Relaxed structures from a DFT study of CoCp(CO)2 adsorbed on bare α-Al2O3(0001)

They can include metastable forms and reference structures, such as a clean host or a free molecule. Learned potentials proposed many of the starting structures, and made any amorphous part.

A slab (Al56C7CoH5O86), relaxed in r2SCAN+rVV10 with the first 35 atoms held:
155
Lattice="12.5758 0 0 -6.2879 10.891 0 0 0 28" pbc="T T F"
Al 0.001 0 5
Al 8.085 1.556 5
Al 3.594 3.112 5
Al -0.897 4.668 5
Al 7.187 6.224 5
Al 2.696 7.78 5
Al -1.796 9.335 5
O 11.002 0.59 5.137
O 1.299 1.069 5.137
O 3.871 1.453 5.137
O 6.511 2.146 5.137
O 9.383 2.625 5.137
O -0.621 3.009 5.137
O 2.019 3.702 5.137
O 4.892 4.181 5.137
O 7.464 4.565 5.137
O -2.472 5.258 5.137
O 0.401 5.737 5.137
O 2.972 6.121 5.137
O 5.612 6.814 5.137
O -4.091 7.293 5.137
O -1.519 7.677 5.137
O 1.121 8.369 5.137
O 3.994 8.848 5.137
O 6.565 9.233 5.137
O -3.37 9.925 5.137
O -0.498 10.404 5.137
O 2.074 10.789 5.137
Al 5.391 1.038 6.002
Al 0.899 2.594 6.002
Al 8.984 4.149 6.002
Al 4.492 5.705 6.002
Al 0.001 7.261 6.002
Al -4.49 8.817 6.002
Al 3.594 10.373 6.002
Al 2.697 0.524 6.282
Al 10.78 2.075 6.285
Al 6.288 3.629 6.285
Al 1.797 5.186 6.287
Al -2.692 6.738 6.283
Al 5.386 8.3 6.282
Al 0.902 9.854 6.286
O 4.267 0.05 7.298
O 6.784 0.56 7.281
O 9.596 0.934 7.28
O -0.214 1.627 7.269
O 2.304 2.116 7.277
O 5.096 2.486 7.284
O 7.867 3.176 7.285
O 10.378 3.681 7.278
O 0.612 4.051 7.281
O 3.381 4.731 7.279
O 5.892 5.223 7.28
O 8.69 5.615 7.295
O -1.113 6.287 7.282
O 1.406 6.786 7.287
O 4.207 7.153 7.278
O 6.976 7.833 7.281
O -3.085 8.343 7.284
O -0.282 8.713 7.284
O 2.485 9.396 7.28
O 5.012 9.891 7.289
O -4.782 10.263 7.275
Al 0.003 0.03 8.176
Al 8.085 1.551 8.177
Al 3.586 3.114 8.18
Al -0.898 4.667 8.18
Al 7.166 6.212 8.191
Al 2.706 7.782 8.182
Al -1.777 9.322 8.195
Al -4.491 8.817 8.495
Al 5.382 1.037 8.583
Al 0.897 2.603 8.607
Al 8.986 4.152 8.586
Al 4.484 5.7 8.581
Al 0.013 7.257 8.588
Al 3.6 10.37 8.61
O 1.111 0.97 9.448
O 8.361 0.11 9.46
O 11.203 0.476 9.453
O 3.877 1.652 9.491
O 6.673 2.03 9.484
O 9.199 2.535 9.479
O -0.626 3.227 9.461
O 2.206 3.597 9.463
O 4.708 4.09 9.486
O 7.479 4.786 9.486
O -2.304 5.152 9.49
O 0.219 5.644 9.486
O 2.99 6.322 9.493
O 5.777 6.686 9.48
O 8.301 7.265 9.528
O -1.492 7.885 9.48
O 1.299 8.26 9.489
O 3.814 8.735 9.464
O 6.639 9.396 9.52
O -3.256 9.778 9.527
O -0.7 10.313 9.498
Al 2.663 0.552 10.507
Al 10.793 2.064 10.476
Al 6.284 3.625 10.482
Al 1.793 5.173 10.485
Al -2.67 6.737 10.515
Al 5.369 8.301 10.502
Al 0.924 9.857 10.491
Al -0.009 0.028 10.771
Al 8.105 1.542 10.755
Al 3.57 3.11 10.764
Al -0.884 4.647 10.763
Al 7.175 6.218 10.793
Al 2.701 7.797 10.768
Al -1.783 9.332 10.799
Al -4.494 8.822 11.138
O 6.973 0.447 11.627
O 9.619 1.121 11.602
O -0.387 1.548 11.614
O 2.443 2.021 11.627
O 5.102 2.701 11.624
O 7.685 3.07 11.618
O -2.012 3.55 11.633
O 0.628 4.234 11.622
O 3.184 4.63 11.635
O 6.06 5.107 11.64
O 8.707 5.796 11.628
O -1.283 6.178 11.638
O 1.587 6.672 11.629
O 4.211 7.366 11.648
O 6.791 7.765 11.593
O -2.935 8.229 11.595
O -0.26 8.918 11.643
O 2.321 9.323 11.63
O 5.141 9.799 11.583
O -4.771 10.465 11.587
O -2.2 10.867 11.641
Al 5.395 1.043 11.697
Al 8.987 4.137 11.731
Al 4.482 5.701 11.705
Al 0.011 7.254 11.751
Al 0.891 2.604 12.032
Al 3.6 10.382 12.022
H 7.086 8.108 13.717
H -3.497 9.896 13.754
O 0.793 2.352 14.012
O 3.943 10.503 13.998
C 5.027 10.548 14.446
C 0.59 1.288 14.466
C 7.4 8.696 14.573
C -4.131 9.635 14.59
Co -5.949 10.596 14.986
C 6.752 8.742 15.861
C -4.131 10.265 15.887
H 5.895 8.151 16.146
H 2.828 0.161 16.196
C -5.156 9.688 16.684
H -5.405 9.948 17.7

A slab (Al56C7CoH5O86), relaxed in r2SCAN+rVV10 with the first 35 atoms held:
155
Lattice="12.5758 0 0 -6.2879 10.891 0 0 0 28" pbc="T T F"
Al 0.001 0 5
Al 8.085 1.556 5
Al 3.594 3.112 5
Al -0.897 4.668 5
Al 7.187 6.224 5
Al 2.696 7.78 5
Al -1.796 9.335 5
O 11.002 0.59 5.137
O 1.299 1.069 5.137
O 3.871 1.453 5.137
O 6.511 2.146 5.137
O 9.383 2.625 5.137
O -0.621 3.009 5.137
O 2.019 3.702 5.137
O 4.892 4.181 5.137
O 7.464 4.565 5.137
O -2.472 5.258 5.137
O 0.401 5.737 5.137
O 2.972 6.121 5.137
O 5.612 6.814 5.137
O -4.091 7.293 5.137
O -1.519 7.677 5.137
O 1.121 8.369 5.137
O 3.994 8.848 5.137
O 6.565 9.233 5.137
O -3.37 9.925 5.137
O -0.498 10.404 5.137
O 2.074 10.789 5.137
Al 5.391 1.038 6.002
Al 0.899 2.594 6.002
Al 8.984 4.149 6.002
Al 4.492 5.705 6.002
Al 0.001 7.261 6.002
Al -4.49 8.817 6.002
Al 3.594 10.373 6.002
Al 2.696 0.518 6.279
Al 10.78 2.075 6.286
Al 6.291 3.63 6.286
Al 1.796 5.188 6.285
Al -2.695 6.741 6.279
Al 5.391 8.299 6.284
Al 0.9 9.857 6.283
O 4.278 0.069 7.273
O 6.795 0.565 7.278
O 9.59 0.939 7.289
O -0.216 1.621 7.283
O 2.296 2.125 7.278
O 5.1 2.494 7.288
O 7.871 3.178 7.279
O 10.383 3.674 7.278
O 0.62 4.049 7.291
O 3.374 4.734 7.29
O 5.892 5.233 7.292
O 8.695 5.596 7.279
O -1.107 6.28 7.28
O 1.412 6.785 7.29
O 4.204 7.159 7.292
O 6.965 7.834 7.284
O -3.087 8.326 7.26
O -0.278 8.704 7.267
O 2.48 9.402 7.287
O 4.988 9.899 7.276
O -4.783 10.268 7.268
Al -1.787 9.324 8.14
Al 8.078 1.566 8.184
Al 3.587 3.113 8.158
Al -0.9 4.665 8.172
Al 7.197 6.215 8.192
Al 2.699 7.791 8.19
Al 6.286 10.886 8.16
Al 5.397 1.035 8.611
Al 0.89 2.606 8.611
Al 8.981 4.154 8.579
Al 4.5 5.719 8.579
Al 0.012 7.257 8.582
Al -4.507 8.79 8.583
Al 3.59 10.385 8.585
O -3.177 9.778 9.38
O -0.671 10.283 9.431
O 8.369 0.114 9.494
O 11.177 0.493 9.476
O 1.139 0.985 9.461
O 3.828 1.679 9.466
O 6.695 2.046 9.462
O 9.194 2.552 9.496
O -0.626 3.236 9.462
O 2.196 3.562 9.54
O 4.71 4.102 9.482
O 7.482 4.767 9.496
O -2.307 5.15 9.484
O 0.228 5.645 9.486
O 3.005 6.321 9.513
O 5.782 6.71 9.516
O 8.293 7.179 9.457
O -1.494 7.872 9.464
O 1.298 8.255 9.492
O 3.813 8.775 9.493
O 6.569 9.46 9.452
Al 2.716 0.405 10.286
Al 10.779 2.088 10.464
Al 6.294 3.622 10.488
Al 1.793 5.178 10.508
Al -2.705 6.768 10.473
Al 5.429 8.339 10.504
Al 0.876 9.884 10.492
Al 0.029 0.034 10.74
Al 3.63 3.129 10.723
Al -0.9 4.682 10.743
Al -1.782 9.337 10.71
Al 8.043 1.551 10.778
Al 7.202 6.271 10.793
Al 2.702 7.805 10.773
O 4.085 0.012 11.458
O -4.72 10.515 11.536
O 6.89 0.469 11.628
O 9.592 1.157 11.625
O -0.388 1.553 11.595
O 5.105 2.661 11.579
O -2.002 3.568 11.636
O 0.604 4.274 11.64
O 3.208 4.624 11.641
O 6.071 5.13 11.631
Al 4.493 5.734 11.635
O 8.717 5.821 11.634
O -1.3 6.207 11.614
O 1.586 6.682 11.637
O 4.233 7.404 11.636
O 6.856 7.823 11.648
O -2.928 8.26 11.561
O -0.288 8.933 11.629
O 2.29 9.33 11.634
O 5.195 9.826 11.63
O 7.678 3.082 11.653
Al 8.987 4.155 11.684
Al 0.003 7.271 11.722
Al 3.604 10.39 11.721
O 2.469 2.085 11.931
Al 5.322 1.026 12.108
Al -4.434 8.895 12.051
Al 0.702 2.689 12.203
C 2.552 1.863 13.278
H 6.699 1.932 13.729
O 1.476 2.276 13.827
O -3.862 9.516 13.873
H 4.739 3.71 14.144
C -3.205 10.486 14.054
Co 3.891 1.046 14.29
C 5.843 1.787 14.384
C 4.88 2.804 14.712
C 5.659 0.74 15.341
H -0.087 10.698 15.359
C 4.153 2.404 15.87
C 4.624 1.126 16.246
H 3.349 2.954 16.332
H 4.242 0.52 17.053

A slab (Al56C7CoH5O86), relaxed in r2SCAN+rVV10 with the first 35 atoms held:
155
Lattice="12.5758 0 0 -6.2879 10.891 0 0 0 28" pbc="T T F"
Al 0.001 0 5
Al 8.085 1.556 5
Al 3.594 3.112 5
Al -0.897 4.668 5
Al 7.187 6.224 5
Al 2.696 7.78 5
Al -1.796 9.335 5
O 11.002 0.59 5.137
O 1.299 1.069 5.137
O 3.871 1.453 5.137
O 6.511 2.146 5.137
O 9.383 2.625 5.137
O -0.621 3.009 5.137
O 2.019 3.702 5.137
O 4.892 4.181 5.137
O 7.464 4.565 5.137
O -2.472 5.258 5.137
O 0.401 5.737 5.137
O 2.972 6.121 5.137
O 5.612 6.814 5.137
O -4.091 7.293 5.137
O -1.519 7.677 5.137
O 1.121 8.369 5.137
O 3.994 8.848 5.137
O 6.565 9.233 5.137
O -3.37 9.925 5.137
O -0.498 10.404 5.137
O 2.074 10.789 5.137
Al 5.391 1.038 6.002
Al 0.899 2.594 6.002
Al 8.984 4.149 6.002
Al 4.492 5.705 6.002
Al 0.001 7.261 6.002
Al -4.49 8.817 6.002
Al 3.594 10.373 6.002
Al 2.691 0.521 6.282
Al 10.784 2.074 6.286
Al 6.29 3.636 6.282
Al 1.797 5.187 6.285
Al -2.695 6.741 6.285
Al 5.39 8.297 6.287
Al 0.901 9.849 6.283
O 4.281 0.054 7.282
O 6.796 0.564 7.284
O 9.599 0.934 7.284
O -0.21 1.617 7.28
O 2.317 2.112 7.289
O 5.099 2.484 7.275
O 7.86 3.161 7.298
O 10.377 3.672 7.281
O 0.613 4.046 7.279
O 3.379 4.739 7.269
O 5.897 5.227 7.277
O 8.689 5.598 7.284
O -1.116 6.288 7.285
O 1.395 6.793 7.279
O 4.205 7.162 7.281
O 6.974 7.843 7.279
O -3.091 8.335 7.28
O -0.293 8.727 7.295
O 2.48 9.399 7.282
O 4.999 9.898 7.287
O -4.775 10.265 7.277
Al 0.011 0.003 8.182
Al 8.104 1.543 8.195
Al 3.596 3.142 8.176
Al -0.898 4.662 8.176
Al 7.179 6.225 8.18
Al 2.695 7.778 8.18
Al -1.817 9.324 8.191
Al 5.39 1.038 8.495
Al 0.905 2.591 8.61
Al 8.975 4.149 8.583
Al 4.491 5.715 8.608
Al 0.004 7.264 8.586
Al -4.499 8.812 8.581
Al 3.606 10.369 8.588
O 4.705 4.082 9.448
O 8.39 0.106 9.48
O 11.18 0.481 9.489
O 1.119 0.956 9.464
O 3.944 1.617 9.52
O 6.625 1.999 9.527
O 9.181 2.534 9.498
O -0.622 3.222 9.46
O 2.22 3.588 9.453
O 7.47 4.764 9.491
O -2.31 5.142 9.484
O 0.216 5.647 9.479
O 2.967 6.339 9.461
O 5.799 6.709 9.463
O 8.301 7.202 9.486
O -1.503 7.898 9.486
O 1.289 8.263 9.49
O 3.812 8.756 9.486
O 6.583 9.433 9.493
O -3.205 9.798 9.48
O -0.682 10.377 9.528
Al 2.674 0.522 10.502
Al 10.805 2.078 10.491
Al 6.256 3.664 10.508
Al 1.811 5.175 10.476
Al -2.699 6.736 10.482
Al 5.386 8.285 10.485
Al 0.923 9.849 10.515
Al 0.006 0.018 10.768
Al 8.098 1.552 10.799
Al 3.584 3.14 10.771
Al -0.878 4.654 10.755
Al 7.163 6.222 10.764
Al 2.709 7.758 10.763
Al -1.808 9.329 10.793
Al 5.388 1.042 11.137
O 6.946 0.45 11.595
O 9.621 1.138 11.643
O -0.374 1.544 11.629
O 2.446 2.02 11.584
O 5.111 2.686 11.587
O 7.681 3.088 11.641
O -2.01 3.559 11.627
O 0.636 4.233 11.602
O 3.206 4.66 11.614
O 6.036 5.133 11.627
O 8.695 5.813 11.624
O -1.298 6.182 11.618
O 1.581 6.662 11.633
O 4.221 7.346 11.622
O 6.777 7.742 11.635
O -2.922 8.218 11.64
O -0.276 8.908 11.628
O 2.31 9.29 11.638
O 5.18 9.784 11.629
O -4.772 10.478 11.648
O -2.192 10.877 11.593
Al 8.988 4.155 11.697
Al 0.004 7.249 11.731
Al -4.501 8.812 11.705
Al 3.604 10.366 11.751
Al 0.905 2.603 12.022
Al 4.485 5.716 12.032
H 4.395 0.334 13.711
H 6.386 2.125 13.758
O 1.247 2.725 13.998
O 4.387 5.464 14.012
C 2.331 2.77 14.446
C 4.182 4.4 14.466
C 4.707 0.919 14.569
C 5.75 1.86 14.593
Co 3.931 2.818 14.986
C 4.055 0.96 15.855
C 5.746 2.485 15.892
H 3.197 0.368 16.136
H 6.415 3.272 16.206
C 4.719 1.904 16.684
H 4.466 2.161 17.699

A slab (Al56C7CoH5O86), relaxed in r2SCAN+rVV10 with the first 35 atoms held:
155
Lattice="12.5758 0 0 -6.2879 10.891 0 0 0 28" pbc="T T F"
Al 0.001 0 5
Al 8.085 1.556 5
Al 3.594 3.112 5
Al -0.897 4.668 5
Al 7.187 6.224 5
Al 2.696 7.78 5
Al -1.796 9.335 5
O 11.002 0.59 5.137
O 1.299 1.069 5.137
O 3.871 1.453 5.137
O 6.511 2.146 5.137
O 9.383 2.625 5.137
O -0.621 3.009 5.137
O 2.019 3.702 5.137
O 4.892 4.181 5.137
O 7.464 4.565 5.137
O -2.472 5.258 5.137
O 0.401 5.737 5.137
O 2.972 6.121 5.137
O 5.612 6.814 5.137
O -4.091 7.293 5.137
O -1.519 7.677 5.137
O 1.121 8.369 5.137
O 3.994 8.848 5.137
O 6.565 9.233 5.137
O -3.37 9.925 5.137
O -0.498 10.404 5.137
O 2.074 10.789 5.137
Al 5.391 1.038 6.002
Al 0.899 2.594 6.002
Al 8.984 4.149 6.002
Al 4.492 5.705 6.002
Al 0.001 7.261 6.002
Al -4.49 8.817 6.002
Al 3.594 10.373 6.002
Al 2.699 0.513 6.282
Al 10.775 2.075 6.282
Al 6.291 3.629 6.286
Al 1.8 5.19 6.283
Al -2.695 6.745 6.286
Al 5.392 8.297 6.286
Al 0.897 9.856 6.286
O 4.28 0.067 7.271
O 6.797 0.561 7.281
O 9.592 0.934 7.282
O -0.215 1.613 7.281
O 2.299 2.125 7.276
O 5.111 2.494 7.276
O 7.88 3.176 7.279
O 10.401 3.669 7.296
O 0.604 4.046 7.283
O 3.37 4.719 7.296
O 5.892 5.229 7.287
O 8.701 5.596 7.281
O -1.113 6.287 7.281
O 1.404 6.781 7.284
O 4.2 7.152 7.287
O 6.969 7.843 7.282
O -3.09 8.343 7.277
O -0.286 8.709 7.278
O 2.478 9.394 7.286
O 4.986 9.893 7.275
O -4.785 10.284 7.289
Al 8.084 1.56 8.181
Al 3.614 3.094 8.185
Al -0.898 4.69 8.194
Al 7.195 6.225 8.18
Al 2.691 7.777 8.184
Al -1.796 9.344 8.172
Al 6.266 10.877 8.182
Al 0.898 2.593 8.495
Al 5.4 1.032 8.608
Al 8.987 4.145 8.587
Al 4.492 5.704 8.584
Al -0.003 7.269 8.585
Al -4.487 8.822 8.61
Al 3.582 10.368 8.582
O 3.882 1.671 9.449
O 8.372 0.101 9.491
O 11.161 0.464 9.477
O 1.113 1.046 9.518
O 6.703 2.041 9.463
O 9.207 2.531 9.488
O -0.553 3.181 9.526
O 2.13 3.556 9.527
O 4.693 4.088 9.489
O 7.481 4.766 9.485
O -2.288 5.131 9.491
O 0.21 5.653 9.48
O 2.984 6.319 9.495
O 5.782 6.7 9.489
O 8.3 7.185 9.461
O -1.509 7.879 9.481
O 1.292 8.251 9.488
O 3.808 8.757 9.49
O 6.563 9.461 9.461
O -3.18 9.828 9.451
O -0.676 10.294 9.459
Al 2.731 0.504 10.492
Al 10.764 2.054 10.506
Al 6.292 3.616 10.484
Al 1.79 5.196 10.513
Al -2.703 6.762 10.483
Al 5.41 8.303 10.489
Al 0.876 9.866 10.486
Al -1.807 9.345 10.749
Al 8.061 1.55 10.767
Al 3.621 3.081 10.786
Al -0.898 4.681 10.801
Al 7.197 6.241 10.763
Al 2.695 7.784 10.766
Al 6.294 10.87 10.778
Al 0.906 2.584 11.143
O 6.941 0.453 11.628
O 9.588 1.135 11.639
O -0.389 1.527 11.587
O 2.464 1.992 11.589
O 5.135 2.667 11.622
O 7.684 3.076 11.636
O -2.024 3.557 11.631
O 0.633 4.229 11.599
O 3.206 4.625 11.634
O 6.078 5.115 11.621
O 8.711 5.815 11.63
O -1.303 6.204 11.642
O 1.576 6.678 11.642
O 4.22 7.369 11.628
O 6.811 7.767 11.624
O -2.932 8.24 11.605
O -0.289 8.928 11.631
O 2.281 9.302 11.631
O 5.168 9.78 11.646
O -4.751 10.443 11.578
O -2.172 10.866 11.613
Al 8.978 4.152 11.73
Al 4.501 5.706 11.702
Al -0.002 7.272 11.741
Al 3.585 10.366 11.712
Al 5.393 1.03 12.034
Al -4.48 8.818 12.022
H -0.079 1.799 13.725
H 1.952 3.537 13.801
O 5.05 1.015 14.006
O -4.334 9.179 13.993
C 3.955 0.985 14.432
C -4.175 10.264 14.414
C 0.561 1.994 14.58
C 1.63 2.902 14.617
Co 2.352 0.956 14.952
C 0.534 1.301 15.844
C 2.268 2.777 15.905
H -0.163 0.521 16.11
H 3.138 3.329 16.226
C 1.565 1.813 16.677
H 1.799 1.498 17.681

The free adsorbate (C7CoH5O2), relaxed in r2SCAN+rVV10:
15
C7CoH5O2
Co -0.431 0.485 -0.252
C -0.347 -1.339 0.692
C 0.352 -1.431 -0.563
C 1.395 -0.491 -0.538
C 1.349 0.183 0.733
C 0.298 -0.371 1.508
H -1.215 -1.918 0.964
H 0.091 -2.081 -1.382
H 2.09 -0.281 -1.335
H 2.01 0.978 1.042
H 0.018 -0.084 2.507
C -2.087 0.491 -0.698
O -3.198 0.495 -0.994
C -0.23 2.129 -0.695
O -0.095 3.233 -0.988
